Relaxed structures from a DFT study of Sb on Si's site at the extrinsic stacking fault on (111) in Si (Fd-3m)

They can include metastable forms, forms that only their symmetry keeps from distorting, and reference structures, such as a clean host or a free molecule. Many lattices were held, and may come from another functional. Learned potentials proposed many of the starting structures, and made any amorphous part.

A periodic cell with the fault and a point defect at one site (1 Sb and 239 Si atoms), relaxed in r2SCAN:
240
Lattice="11.54 -6.6626 0 0 13.3252 0 0 0 31.4439" pbc="T T T"
Si 5.771 -3.332 2.338
Si 9.617 -3.332 2.338
Si 0 0 2.339
Si 3.846 0 2.338
Si 7.693 0 2.337
Si 1.923 3.331 2.338
Si 5.769 3.331 2.338
Si 9.617 3.332 2.338
Si 0 6.664 2.339
Si 3.846 6.663 2.337
Si 7.694 6.662 2.338
Si 1.923 9.995 2.338
Si 7.694 -4.442 3.122
Si 1.923 -1.11 3.123
Si 5.769 -1.11 3.12
Si 9.616 -1.111 3.12
Si 0 2.221 3.123
Si 3.845 2.22 3.123
Si 7.693 2.221 3.12
Si 1.923 5.552 3.12
Si 5.77 5.552 3.12
Si 9.617 5.552 3.123
Si 0 8.885 3.123
Si 3.846 8.884 3.12
Si 7.694 -4.443 5.478
Si 1.923 -1.111 5.478
Si 5.769 -1.11 5.474
Si 9.617 -1.111 5.474
Si 0 2.221 5.478
Si 3.845 2.22 5.478
Si 7.694 2.221 5.474
Si 1.923 5.551 5.474
Si 5.77 5.552 5.474
Si 9.617 5.552 5.478
Si 0 8.885 5.478
Si 3.846 8.884 5.474
Si 9.618 -5.553 6.263
Si 3.847 -2.221 6.259
Si 7.692 -2.22 6.256
Si 1.921 1.109 6.264
Si 5.771 1.111 6.257
Si 9.616 1.109 6.257
Si 0 4.442 6.259
Si 3.848 4.442 6.256
Si 7.693 4.441 6.259
Si 1.923 7.771 6.256
Si 5.769 7.774 6.256
Si 0 11.106 6.264
Si 9.617 -5.553 8.62
Si 3.848 -2.222 8.613
Si 7.69 -2.218 8.61
Si 1.923 1.11 8.62
Si 5.774 1.112 8.61
Si 9.617 1.106 8.61
Si 0 4.443 8.613
Si 3.851 4.444 8.61
Si 7.692 4.441 8.613
Si 1.924 7.769 8.61
Si 5.766 7.775 8.61
Si 0 11.104 8.62
Si 5.771 -3.332 9.398
Si 9.613 -3.327 9.389
Si 0 0 9.41
Si 3.853 0.001 9.39
Si 7.694 0 9.397
Si 1.928 3.335 9.389
Si 5.77 3.331 9.398
Si 9.615 3.326 9.389
Si 0 6.663 9.398
Si 3.847 6.663 9.397
Si 7.688 6.664 9.389
Si 1.925 9.988 9.389
Si 9.605 -3.32 11.739
Si 3.862 0.004 11.74
Si 1.935 3.342 11.739
Si 9.614 3.316 11.74
Si 7.678 6.667 11.739
Si 1.928 9.978 11.74
Si 5.77 -3.331 11.752
Si 0.001 0 11.774
Si 7.694 0 11.75
Si 5.771 3.331 11.752
Si 0.001 6.662 11.752
Si 3.847 6.662 11.75
Si 7.693 -4.442 12.535
Si 1.945 -1.123 12.5
Si 5.775 -1.112 12.54
Si 9.616 -1.106 12.54
Si 0 2.246 12.499
Si 3.847 2.221 12.535
Si 7.69 2.218 12.54
Si 9.595 5.54 12.5
Si 1.925 5.556 12.54
Si 5.766 5.55 12.54
Si 0.001 8.883 12.535
Si 3.851 8.88 12.54
Si 7.69 -4.44 14.907
Si 2.093 -1.208 14.853
Si 5.792 -1.117 14.914
Si 9.612 -1.089 14.913
Si 3.851 2.223 14.908
Si 7.677 2.205 14.914
Si 0 2.416 14.853
Si 5.749 5.545 14.913
Si 9.448 5.454 14.853
Si 1.929 5.574 14.913
Si 0.001 8.879 14.908
Si 3.864 8.868 14.913
Si 5.771 -3.332 15.708
Si 9.583 -3.296 15.715
Sb 0 0 15.707
Si 3.895 0.011 15.716
Si 7.694 0 15.711
Si 5.77 3.331 15.708
Si 9.603 3.284 15.715
Si 1.957 3.367 15.716
Si 0.001 6.663 15.708
Si 3.847 6.662 15.71
Si 7.646 6.674 15.715
Si 1.938 9.947 15.716
Si 5.774 -3.334 18.061
Si 9.619 -3.322 18.068
Si 3.855 -0.007 18.068
Si 7.694 0 18.062
Si 1.922 3.341 18.068
Si 5.767 3.329 18.061
Si 9.608 3.328 18.068
Si 0.001 6.667 18.061
Si 3.848 6.662 18.062
Si 7.687 6.656 18.068
Si 1.934 9.99 18.068
Si 0 0 18.264
Si 9.583 -5.533 18.881
Si 3.854 -2.225 18.855
Si 7.692 -2.218 18.852
Si 1.958 1.13 18.881
Si 5.775 1.111 18.852
Si 9.616 1.107 18.852
Si 0 4.449 18.854
Si 3.85 4.444 18.852
Si 7.688 4.438 18.854
Si 1.926 7.769 18.852
Si 5.767 7.773 18.852
Si 0.001 11.065 18.881
Si 3.847 -2.221 21.228
Si 7.692 -2.22 21.226
Si 5.773 1.111 21.226
Si 9.617 1.108 21.226
Si 0.001 4.441 21.228
Si 3.85 4.443 21.226
Si 7.695 4.442 21.228
Si 1.924 7.771 21.226
Si 5.768 7.774 21.226
Si 9.606 -5.546 21.251
Si 1.935 1.117 21.25
Si 0 11.092 21.25
Si 5.77 -3.331 22.013
Si 9.615 -3.323 22.02
Si 0.001 0 22.012
Si 3.856 -0.002 22.021
Si 7.694 0 22.013
Si 1.927 3.34 22.021
Si 5.771 3.332 22.013
Si 9.611 3.325 22.021
Si 0.001 6.662 22.013
Si 3.847 6.663 22.013
Si 7.685 6.661 22.02
Si 1.93 9.988 22.021
Si 5.771 -3.331 24.367
Si 9.617 -3.328 24.372
Si 0.001 0 24.367
Si 3.85 -0.001 24.372
Si 7.694 0 24.367
Si 1.925 3.334 24.372
Si 5.771 3.331 24.367
Si 9.615 3.329 24.372
Si 0.001 6.663 24.367
Si 3.847 6.663 24.367
Si 7.691 6.662 24.372
Si 1.926 9.992 24.372
Si 0.001 2.222 25.15
Si 9.617 5.552 25.15
Si 7.693 -4.441 25.15
Si 1.924 -1.111 25.15
Si 5.773 -1.112 25.152
Si 9.617 -1.108 25.152
Si 3.848 2.221 25.151
Si 7.692 2.22 25.152
Si 1.924 5.555 25.152
Si 5.769 5.551 25.152
Si 0.001 8.883 25.151
Si 3.849 8.882 25.152
Si 7.694 -4.441 27.505
Si 1.924 -1.11 27.505
Si 5.771 -1.111 27.507
Si 9.617 -1.109 27.506
Si 0 2.221 27.504
Si 3.847 2.221 27.506
Si 7.693 2.22 27.507
Si 1.924 5.554 27.506
Si 5.769 5.552 27.506
Si 9.617 5.552 27.504
Si 0 8.884 27.506
Si 3.848 8.883 27.506
Si 9.617 -5.552 28.287
Si 3.847 -2.221 28.289
Si 7.695 -2.221 28.289
Si 1.923 1.111 28.288
Si 5.77 1.11 28.289
Si 9.617 1.111 28.289
Si 0 4.442 28.288
Si 3.846 4.442 28.289
Si 7.694 4.442 28.288
Si 1.924 7.774 28.289
Si 5.771 7.773 28.289
Si 0 11.105 28.288
Si 9.617 -5.552 30.642
Si 3.847 -2.221 30.644
Si 7.694 -2.221 30.644
Si 1.923 1.111 30.643
Si 5.769 1.11 30.644
Si 9.617 1.111 30.644
Si 0 4.442 30.643
Si 3.846 4.442 30.644
Si 7.693 4.442 30.643
Si 1.923 7.774 30.644
Si 5.771 7.773 30.644
Si 0 11.105 30.643
Si 5.77 -3.331 31.427
Si 9.617 -3.332 31.427
Si 0 0 31.427
Si 3.846 0 31.428
Si 7.693 0 31.427
Si 1.923 3.331 31.427
Si 5.77 3.331 31.427
Si 9.617 3.332 31.427
Si 0 6.663 31.428
Si 3.847 6.663 31.427
Si 7.694 6.663 31.427
Si 1.923 9.995 31.427

A periodic cell with the fault and a point defect at one site (1 Sb and 239 Si atoms), relaxed in r2SCAN:
240
Lattice="11.54 -6.6626 0 0 13.3252 0 0 0 31.4439" pbc="T T T"
Si 5.77 -3.332 2.338
Si 9.617 -3.331 2.338
Si 0.001 0 2.336
Si 3.847 0 2.338
Si 7.693 0 2.336
Si 1.924 3.331 2.338
Si 5.77 3.331 2.338
Si 9.617 3.331 2.338
Si 0 6.662 2.338
Si 3.847 6.661 2.336
Si 7.694 6.663 2.338
Si 1.924 9.993 2.338
Si 7.694 -4.442 3.122
Si 1.923 -1.111 3.121
Si 5.77 -1.111 3.121
Si 9.615 -1.11 3.119
Si 0 2.22 3.121
Si 3.847 2.22 3.122
Si 7.694 2.22 3.121
Si 1.924 5.552 3.121
Si 5.77 5.552 3.121
Si 9.618 5.553 3.119
Si 0 8.883 3.122
Si 3.847 8.881 3.119
Si 7.694 -4.442 5.477
Si 5.77 -1.112 5.475
Si 9.614 -1.109 5.473
Si -0.001 2.221 5.476
Si 3.847 2.22 5.477
Si 7.695 2.221 5.475
Si 1.923 5.552 5.475
Si 5.771 5.552 5.475
Si 9.62 5.553 5.473
Si 0 8.883 5.477
Si 3.847 8.879 5.473
Si 1.923 12.213 5.475
Si 9.617 -5.552 6.26
Si 7.693 -2.221 6.26
Si 11.536 -2.219 6.252
Si 1.923 1.109 6.258
Si 5.771 1.109 6.258
Si 9.617 1.11 6.26
Si 3.847 4.442 6.258
Si 7.697 4.443 6.252
Si 1.923 7.772 6.26
Si 5.77 7.772 6.26
Si 0.001 11.104 6.26
Si 3.847 11.099 6.252
Si 9.617 -5.552 8.616
Si 7.692 -2.222 8.616
Si 11.53 -2.216 8.604
Si 1.92 1.108 8.613
Si 5.773 1.108 8.613
Si 9.617 1.111 8.616
Si 3.847 4.445 8.613
Si 7.704 4.447 8.604
Si 1.923 7.771 8.616
Si 5.771 7.772 8.616
Si 0.001 11.103 8.616
Si 3.847 11.092 8.604
Si 9.615 -3.331 9.398
Si 3.847 -0.013 9.375
Si 7.695 -0.001 9.399
Si 11.539 0.001 9.398
Si 1.913 3.337 9.375
Si 5.781 3.337 9.375
Si 9.619 3.331 9.398
Si 3.847 6.664 9.399
Si 7.695 6.663 9.398
Si 1.923 9.991 9.398
Si 5.77 9.992 9.398
Si -0.001 13.324 9.399
Si 3.847 -0.04 11.725
Si 1.89 3.351 11.725
Si 5.804 3.35 11.726
Si 9.613 -3.329 11.752
Si 7.697 -0.002 11.754
Si 11.536 0.002 11.752
Si 9.621 3.333 11.752
Si 3.847 6.666 11.754
Si 7.698 6.665 11.752
Si 11.537 6.66 11.754
Si 1.924 9.988 11.752
Si 5.77 9.988 11.752
Si 3.847 2.22 12.341
Si 7.694 -4.442 12.543
Si 11.532 -4.445 12.538
Si 5.777 -1.117 12.538
Si 9.618 -1.111 12.544
Si 7.702 2.218 12.538
Si 1.921 5.56 12.538
Si 5.773 5.56 12.538
Si 9.616 5.551 12.544
Si 0 8.883 12.543
Si 3.847 8.884 12.544
Si 1.917 12.208 12.538
Si 11.491 -4.451 14.91
Si 7.694 -4.442 14.916
Si 5.803 -1.149 14.91
Si 9.616 -1.11 14.916
Sb 3.847 2.22 14.917
Si 7.743 2.211 14.91
Si 1.907 5.599 14.91
Si 5.787 5.599 14.91
Si 9.618 5.553 14.916
Si 0 8.883 14.916
Si 3.847 8.881 14.916
Si 1.891 12.177 14.91
Si 9.594 -3.323 15.714
Si 7.697 -0.002 15.716
Si 11.522 0.015 15.714
Si 9.64 3.339 15.714
Si 3.847 6.666 15.716
Si 7.712 6.678 15.714
Si 11.537 6.66 15.716
Si 1.92 9.969 15.714
Si 5.774 9.969 15.714
Si 3.847 -0.195 15.771
Si 1.755 3.428 15.771
Si 5.939 3.428 15.771
Si 9.613 -3.332 18.066
Si 3.847 -0.018 18.106
Si 7.7 -0.004 18.066
Si 11.539 0.003 18.066
Si 1.908 3.34 18.106
Si 5.786 3.34 18.106
Si 9.62 3.331 18.066
Si 3.847 6.67 18.066
Si 7.695 6.666 18.066
Si 11.534 6.659 18.067
Si 1.922 9.991 18.066
Si 5.772 9.991 18.066
Si 9.616 -5.55 18.854
Si 7.692 -2.223 18.854
Si 11.523 -2.211 18.87
Si 1.915 1.105 18.852
Si 5.779 1.105 18.852
Si 9.618 1.113 18.854
Si 3.847 4.452 18.852
Si 7.711 4.452 18.87
Si 1.921 7.773 18.854
Si 5.773 7.773 18.854
Si 0.002 11.102 18.854
Si 3.847 11.084 18.87
Si 9.618 -5.551 21.227
Si 7.692 -2.221 21.227
Si 11.534 -2.217 21.239
Si 1.923 1.11 21.227
Si 5.771 1.11 21.227
Si 9.616 1.112 21.227
Si 3.847 4.443 21.227
Si 7.7 4.446 21.239
Si 1.923 7.772 21.227
Si 5.771 7.772 21.227
Si 0.002 11.104 21.227
Si 3.847 11.097 21.239
Si 9.613 -3.332 22.018
Si 0 0 22.013
Si 3.847 -0.002 22.012
Si 7.694 0 22.013
Si 11.538 0.004 22.018
Si 1.922 3.332 22.012
Si 5.772 3.332 22.011
Si 9.621 3.331 22.018
Si 3.847 6.663 22.013
Si 7.695 6.666 22.018
Si 1.921 9.991 22.018
Si 5.773 9.991 22.018
Si 5.771 -3.333 24.37
Si 9.615 -3.332 24.37
Si 0.001 0 24.367
Si 3.847 0 24.366
Si 7.693 0 24.367
Si 1.924 3.331 24.366
Si 5.77 3.331 24.366
Si 9.618 3.331 24.37
Si 0 6.664 24.37
Si 3.847 6.662 24.367
Si 7.694 6.664 24.37
Si 1.922 9.993 24.37
Si 1.924 -1.111 25.149
Si 5.77 -1.111 25.149
Si 9.616 -1.11 25.15
Si 0 2.221 25.149
Si 3.847 2.221 25.148
Si 7.693 2.221 25.149
Si 1.923 5.552 25.149
Si 5.77 5.552 25.149
Si 9.617 5.552 25.15
Si 3.847 8.883 25.15
Si 7.693 -4.442 25.154
Si 0 8.883 25.154
Si 7.694 -4.442 27.507
Si 1.924 -1.11 27.504
Si 5.77 -1.11 27.504
Si 9.617 -1.11 27.505
Si 0.001 2.221 27.504
Si 3.847 2.221 27.503
Si 7.693 2.221 27.504
Si 1.924 5.552 27.504
Si 5.77 5.552 27.504
Si 9.617 5.552 27.505
Si 0 8.883 27.507
Si 3.847 8.883 27.505
Si 9.617 -5.552 28.288
Si 3.847 -2.221 28.288
Si 7.693 -2.221 28.288
Si 1.924 1.11 28.287
Si 5.77 1.111 28.287
Si 9.616 1.11 28.288
Si 0 4.442 28.288
Si 3.847 4.441 28.287
Si 7.694 4.442 28.287
Si 1.924 7.772 28.288
Si 5.77 7.772 28.288
Si 0.001 11.105 28.288
Si 9.617 -5.552 30.643
Si 3.847 -2.221 30.643
Si 7.693 -2.221 30.643
Si 1.924 1.11 30.642
Si 5.77 1.111 30.642
Si 9.617 1.11 30.643
Si 0 4.442 30.643
Si 3.847 4.441 30.642
Si 7.694 4.442 30.643
Si 1.924 7.772 30.643
Si 5.77 7.773 30.643
Si 0.001 11.104 30.643
Si 5.77 -3.332 31.427
Si 9.617 -3.331 31.427
Si 0.001 0 31.426
Si 3.847 0 31.427
Si 7.693 0 31.426
Si 1.924 3.331 31.427
Si 5.77 3.331 31.427
Si 9.617 3.331 31.427
Si 0 6.663 31.427
Si 3.847 6.662 31.426
Si 7.694 6.662 31.427
Si 1.924 9.993 31.427

A periodic cell with the fault and a point defect at one site (1 Sb and 239 Si atoms), relaxed in r2SCAN:
240
Lattice="11.54 -6.6626 0 0 13.3252 0 0 0 31.4439" pbc="T T T"
Si 5.77 -3.332 2.337
Si 9.616 -3.332 2.337
Si 0.001 0 2.334
Si 3.847 -0.001 2.338
Si 7.692 0 2.334
Si 1.923 3.331 2.338
Si 5.77 3.33 2.338
Si 9.617 3.331 2.337
Si 0 6.662 2.337
Si 3.847 6.66 2.334
Si 7.693 6.662 2.337
Si 1.923 9.993 2.337
Si 7.693 -4.443 3.12
Si 1.923 -1.111 3.12
Si 5.77 -1.111 3.12
Si 9.614 -1.11 3.116
Si 0 2.22 3.12
Si 3.846 2.22 3.122
Si 7.693 2.22 3.12
Si 1.924 5.552 3.12
Si 5.769 5.552 3.12
Si 9.619 5.553 3.116
Si 0 8.883 3.12
Si 3.847 8.88 3.116
Si 7.693 -4.443 5.475
Si 11.539 -4.442 5.475
Si 5.77 -1.112 5.475
Si 9.611 -1.108 5.47
Si 3.847 2.22 5.478
Si 7.694 2.22 5.475
Si 1.922 5.552 5.475
Si 5.771 5.552 5.475
Si 9.622 5.555 5.47
Si 0 8.883 5.475
Si 3.847 8.876 5.47
Si 1.923 12.213 5.475
Si 11.533 -2.218 6.246
Si 7.7 4.445 6.246
Si 3.847 11.096 6.246
Si 9.617 -5.552 6.258
Si 7.693 -2.222 6.258
Si 1.923 1.109 6.258
Si 5.77 1.109 6.258
Si 9.617 1.111 6.258
Si 3.847 4.441 6.258
Si 1.922 7.772 6.258
Si 5.771 7.772 6.258
Si 0.001 11.103 6.258
Si 9.616 -5.551 8.613
Si 7.692 -2.223 8.613
Si 11.522 -2.211 8.597
Si 1.914 1.105 8.614
Si 5.779 1.104 8.615
Si 9.618 1.112 8.613
Si 3.847 4.452 8.614
Si 7.711 4.451 8.597
Si 1.921 7.772 8.613
Si 5.772 7.772 8.613
Si 0.001 11.102 8.613
Si 3.847 11.083 8.596
Si 9.613 -3.332 9.398
Si 3.847 -0.019 9.357
Si 7.7 -0.005 9.398
Si 11.538 0.002 9.398
Si 1.908 3.34 9.357
Si 5.786 3.34 9.356
Si 9.62 3.331 9.398
Si 3.847 6.67 9.398
Si 7.695 6.665 9.398
Si 11.534 6.658 9.398
Si 1.922 9.991 9.398
Si 5.772 9.991 9.398
Si 3.847 -0.195 11.694
Si 1.754 3.428 11.694
Si 5.939 3.428 11.693
Si 9.594 -3.323 11.752
Si 7.697 -0.002 11.751
Si 11.521 0.015 11.752
Si 9.64 3.339 11.752
Si 3.847 6.666 11.75
Si 7.712 6.678 11.752
Si 11.537 6.66 11.75
Si 1.919 9.969 11.752
Si 5.774 9.97 11.752
Si 9.615 -1.11 12.549
Sb 3.847 2.221 12.547
Si 9.618 5.553 12.549
Si 3.847 8.881 12.55
Si 11.491 -4.452 12.555
Si 7.693 -4.442 12.55
Si 5.803 -1.149 12.556
Si 7.742 2.211 12.555
Si 1.907 5.599 12.556
Si 5.786 5.599 12.555
Si 0 8.883 12.55
Si 1.891 12.177 12.555
Si 7.693 -4.442 14.923
Si 11.531 -4.445 14.927
Si 5.777 -1.117 14.928
Si 9.618 -1.111 14.922
Si 7.702 2.218 14.927
Si 1.921 5.561 14.928
Si 5.772 5.561 14.927
Si 9.616 5.551 14.922
Si 0 8.883 14.923
Si 3.847 8.884 14.922
Si 1.917 12.208 14.927
Si 3.847 2.221 15.123
Si 9.612 -3.329 15.713
Si 3.847 -0.039 15.739
Si 7.697 -0.002 15.712
Si 11.536 0.002 15.713
Si 9.621 3.334 15.713
Si 1.889 3.351 15.739
Si 5.804 3.351 15.738
Si 3.847 6.666 15.712
Si 7.698 6.665 15.713
Si 11.537 6.66 15.712
Si 1.923 9.989 15.713
Si 5.77 9.988 15.713
Si 9.615 -3.331 18.066
Si 3.846 -0.012 18.087
Si 7.695 -0.001 18.065
Si 11.538 0.001 18.066
Si 1.913 3.337 18.087
Si 5.78 3.337 18.087
Si 9.618 3.332 18.066
Si 3.847 6.664 18.065
Si 7.695 6.664 18.066
Si 11.538 6.661 18.065
Si 1.923 9.992 18.066
Si 5.77 9.992 18.066
Si 9.617 -5.551 18.851
Si 7.692 -2.222 18.851
Si 11.53 -2.215 18.862
Si 1.92 1.108 18.853
Si 5.773 1.108 18.853
Si 9.616 1.112 18.851
Si 3.847 4.445 18.853
Si 7.703 4.447 18.862
Si 1.922 7.772 18.851
Si 5.771 7.772 18.851
Si 0.001 11.103 18.851
Si 3.846 11.092 18.862
Si 9.617 -5.552 21.225
Si 7.692 -2.221 21.225
Si 11.536 -2.219 21.232
Si 1.922 1.11 21.227
Si 5.771 1.109 21.227
Si 9.616 1.111 21.225
Si 3.846 4.442 21.227
Si 7.697 4.443 21.232
Si 1.923 7.772 21.225
Si 5.77 7.772 21.225
Si 0 11.104 21.225
Si 3.846 11.1 21.232
Si 9.614 -3.332 22.014
Si 3.846 -0.001 22.012
Si 7.694 -0.001 22.013
Si 1.922 3.331 22.012
Si 5.771 3.331 22.012
Si 9.619 3.331 22.014
Si -0.001 6.664 22.014
Si 3.846 6.663 22.013
Si 7.694 6.664 22.014
Si 1.922 9.992 22.014
Si 5.771 9.992 22.014
Si -0.001 13.324 22.013
Si 5.771 -3.333 24.367
Si 9.616 -3.332 24.367
Si 0 0 24.366
Si 3.847 -0.001 24.366
Si 7.693 -0.001 24.366
Si 1.923 3.331 24.366
Si 5.77 3.331 24.366
Si 9.618 3.331 24.367
Si 0 6.663 24.367
Si 3.847 6.662 24.366
Si 7.693 6.663 24.367
Si 1.922 9.993 24.367
Si 1.923 -1.111 25.148
Si 5.77 -1.111 25.148
Si 9.617 -1.111 25.149
Si 0 2.22 25.148
Si 3.847 2.22 25.148
Si 7.693 2.22 25.149
Si 1.923 5.552 25.148
Si 5.77 5.552 25.149
Si 9.617 5.552 25.149
Si 3.847 8.883 25.149
Si 7.693 -4.442 25.151
Si 0 8.883 25.151
Si 7.693 -4.442 27.505
Si 1.923 -1.111 27.503
Si 5.77 -1.111 27.503
Si 9.617 -1.111 27.504
Si 0 2.22 27.503
Si 3.847 2.22 27.502
Si 7.693 2.22 27.504
Si 1.923 5.552 27.503
Si 5.77 5.552 27.504
Si 9.617 5.552 27.504
Si 0 8.883 27.505
Si 3.847 8.883 27.504
Si 9.617 -5.553 28.287
Si 3.847 -2.221 28.287
Si 7.693 -2.221 28.287
Si 1.924 1.11 28.286
Si 5.77 1.11 28.286
Si 9.617 1.11 28.287
Si 0 4.441 28.287
Si 3.847 4.441 28.286
Si 7.693 4.441 28.287
Si 1.923 7.772 28.287
Si 5.77 7.772 28.287
Si 0 11.104 28.287
Si 9.617 -5.553 30.642
Si 3.847 -2.221 30.642
Si 7.693 -2.221 30.642
Si 1.924 1.11 30.641
Si 5.769 1.11 30.641
Si 9.616 1.11 30.642
Si 0 4.441 30.642
Si 3.847 4.44 30.641
Si 7.693 4.441 30.642
Si 1.923 7.772 30.642
Si 5.77 7.772 30.642
Si 0 11.104 30.642
Si 5.77 -3.332 31.426
Si 9.617 -3.332 31.426
Si 0.001 0 31.424
Si 3.847 0 31.426
Si 7.692 0 31.424
Si 1.924 3.331 31.426
Si 5.77 3.331 31.426
Si 9.617 3.331 31.426
Si 0 6.662 31.426
Si 3.847 6.661 31.424
Si 7.693 6.662 31.426
Si 1.923 9.993 31.426

A periodic cell with the fault and a point defect at one site (1 Sb and 239 Si atoms), relaxed in r2SCAN:
240
Lattice="11.54 -6.6626 0 0 13.3252 0 0 0 31.4439" pbc="T T T"
Si 5.767 -3.33 2.332
Si 9.616 -3.331 2.334
Si 0 -0.001 2.337
Si 3.848 0 2.334
Si 7.693 -0.001 2.336
Si 1.924 3.332 2.334
Si 5.773 3.332 2.332
Si 9.616 3.33 2.334
Si 0 6.659 2.332
Si 3.847 6.662 2.336
Si 7.692 6.662 2.334
Si 1.924 9.992 2.334
Si 7.69 -4.44 3.111
Si 1.925 -1.112 3.118
Si 5.77 -1.111 3.12
Si 9.617 -1.111 3.119
Si 0 2.222 3.118
Si 3.851 2.223 3.111
Si 7.693 2.22 3.119
Si 1.924 5.552 3.119
Si 5.77 5.552 3.119
Si 9.616 5.551 3.118
Si 0 8.879 3.111
Si 3.847 8.883 3.119
Si 7.683 -4.436 5.462
Si 1.927 -1.113 5.473
Si 5.77 -1.111 5.475
Si 9.616 -1.111 5.475
Si 0 2.224 5.473
Si 3.857 2.226 5.463
Si 7.694 2.22 5.475
Si 9.613 5.55 5.473
Si 1.924 5.552 5.475
Si 5.77 5.552 5.475
Si 0 8.871 5.462
Si 3.847 8.882 5.475
Si 9.606 -5.547 6.235
Si 1.934 1.116 6.235
Si 0 11.092 6.235
Si 3.849 -2.223 6.259
Si 7.693 -2.221 6.258
Si 5.771 1.11 6.258
Si 9.617 1.109 6.258
Si 0 4.444 6.259
Si 3.847 4.442 6.258
Si 7.691 4.44 6.259
Si 1.924 7.772 6.258
Si 5.769 7.773 6.258
Si 9.582 -5.533 8.586
Si 3.854 -2.225 8.614
Si 7.691 -2.219 8.614
Si 1.958 1.13 8.586
Si 5.773 1.111 8.614
Si 9.616 1.107 8.614
Si 0 4.449 8.614
Si 3.849 4.443 8.614
Si 7.687 4.437 8.614
Si 1.924 7.769 8.614
Si 5.767 7.773 8.614
Si 0 11.064 8.586
Si 0 0 9.195
Si 5.775 -3.334 9.404
Si 9.619 -3.322 9.397
Si 3.855 -0.007 9.397
Si 7.694 -0.001 9.401
Si 1.922 3.341 9.397
Si 5.766 3.328 9.404
Si 9.608 3.327 9.397
Si 0 6.667 9.404
Si 3.847 6.662 9.401
Si 7.686 6.656 9.397
Si 1.933 9.99 9.397
Si 5.771 -3.332 11.758
Si 9.584 -3.296 11.751
Sb 0 0 11.757
Si 3.894 0.01 11.751
Si 7.693 -0.001 11.754
Si 5.769 3.33 11.758
Si 9.602 3.284 11.751
Si 1.956 3.367 11.751
Si 0 6.663 11.758
Si 3.847 6.662 11.754
Si 7.646 6.673 11.751
Si 1.938 9.947 11.751
Si 7.69 -4.44 12.559
Si 2.093 -1.209 12.615
Si 5.792 -1.118 12.553
Si 9.612 -1.089 12.553
Si 3.85 2.222 12.559
Si 7.677 2.205 12.553
Si 0 2.416 12.615
Si 5.748 5.545 12.553
Si 9.447 5.454 12.615
Si 1.929 5.574 12.553
Si 0 8.879 12.559
Si 3.863 8.868 12.553
Si 7.693 -4.442 14.931
Si 5.775 -1.112 14.926
Si 9.616 -1.106 14.926
Si 3.847 2.221 14.931
Si 7.69 2.217 14.926
Si 1.924 5.557 14.926
Si 5.765 5.55 14.926
Si 0 8.883 14.931
Si 3.85 8.88 14.926
Si 1.945 -1.123 14.968
Si 0 2.245 14.968
Si 9.595 5.54 14.968
Si 5.769 -3.331 15.713
Si 9.605 -3.321 15.726
Si 0 0 15.695
Si 3.862 0.004 15.726
Si 7.693 0 15.715
Si 1.935 3.342 15.726
Si 5.771 3.331 15.713
Si 9.613 3.315 15.726
Si 0 6.662 15.713
Si 3.847 6.662 15.715
Si 7.678 6.667 15.726
Si 1.927 9.978 15.726
Si 5.77 -3.332 18.066
Si 9.613 -3.327 18.074
Si 0 0 18.056
Si 3.852 0.001 18.074
Si 7.693 0 18.067
Si 1.927 3.335 18.074
Si 5.77 3.331 18.066
Si 9.615 3.325 18.074
Si 0 6.662 18.066
Si 3.847 6.662 18.067
Si 7.687 6.664 18.074
Si 1.925 9.988 18.074
Si 9.616 -5.552 18.847
Si 1.924 1.11 18.847
Si 0 11.104 18.847
Si 3.848 -2.222 18.853
Si 7.689 -2.219 18.856
Si 5.774 1.112 18.856
Si 9.617 1.105 18.856
Si 0 4.443 18.853
Si 3.851 4.444 18.856
Si 7.692 4.441 18.853
Si 1.923 7.768 18.856
Si 5.766 7.775 18.856
Si 9.618 -5.553 21.222
Si 3.847 -2.222 21.226
Si 7.692 -2.221 21.228
Si 1.922 1.109 21.222
Si 5.771 1.111 21.228
Si 9.617 1.108 21.228
Si 0 4.442 21.226
Si 3.848 4.442 21.228
Si 7.693 4.441 21.226
Si 1.923 7.771 21.228
Si 5.769 7.773 21.228
Si 0 11.105 21.222
Si 5.769 -3.331 22.014
Si 9.617 -3.332 22.01
Si 0 0 22.01
Si 3.846 0 22.01
Si 7.693 0 22.015
Si 1.924 3.33 22.01
Si 5.771 3.331 22.014
Si 9.617 3.331 22.01
Si 0 6.661 22.014
Si 3.847 6.662 22.015
Si 7.694 6.663 22.01
Si 1.923 9.993 22.01
Si 5.77 -3.332 24.367
Si 9.617 -3.333 24.364
Si 0 -0.001 24.364
Si 3.846 0 24.364
Si 7.693 -0.001 24.367
Si 1.924 3.33 24.364
Si 5.771 3.331 24.367
Si 9.617 3.331 24.364
Si 0 6.662 24.367
Si 3.847 6.662 24.367
Si 7.694 6.663 24.364
Si 1.923 9.994 24.364
Si 7.693 -4.442 25.148
Si 1.923 -1.111 25.147
Si 5.769 -1.11 25.148
Si 9.617 -1.112 25.148
Si 0 2.22 25.147
Si 3.847 2.22 25.148
Si 7.694 2.221 25.148
Si 1.924 5.551 25.148
Si 5.771 5.552 25.148
Si 9.617 5.552 25.147
Si 0 8.883 25.148
Si 3.846 8.883 25.148
Si 7.694 -4.442 27.503
Si 1.923 -1.111 27.501
Si 5.77 -1.111 27.502
Si 9.617 -1.112 27.502
Si 0 2.22 27.501
Si 3.847 2.22 27.503
Si 7.694 2.22 27.502
Si 1.924 5.551 27.502
Si 5.771 5.552 27.502
Si 9.617 5.552 27.501
Si 0 8.883 27.503
Si 3.846 8.883 27.502
Si 9.617 -5.553 28.286
Si 3.846 -2.221 28.284
Si 7.693 -2.221 28.285
Si 1.923 1.11 28.286
Si 5.77 1.11 28.285
Si 9.617 1.109 28.285
Si 0 4.44 28.284
Si 3.847 4.441 28.285
Si 7.694 4.442 28.284
Si 1.923 7.772 28.285
Si 5.77 7.773 28.285
Si 0 11.104 28.286
Si 9.617 -5.553 30.641
Si 3.846 -2.221 30.638
Si 7.693 -2.221 30.64
Si 1.923 1.11 30.641
Si 5.77 1.11 30.64
Si 9.617 1.109 30.64
Si 0 4.44 30.638
Si 3.847 4.441 30.64
Si 7.694 4.442 30.638
Si 1.923 7.772 30.64
Si 5.77 7.773 30.64
Si 0 11.104 30.641
Si 5.768 -3.331 31.422
Si 9.617 -3.332 31.423
Si 0 0 31.426
Si 3.847 -0.001 31.424
Si 7.693 -0.001 31.425
Si 1.923 3.331 31.424
Si 5.772 3.332 31.422
Si 9.617 3.331 31.424
Si 0 6.66 31.422
Si 3.847 6.662 31.425
Si 7.693 6.662 31.423
Si 1.924 9.993 31.424
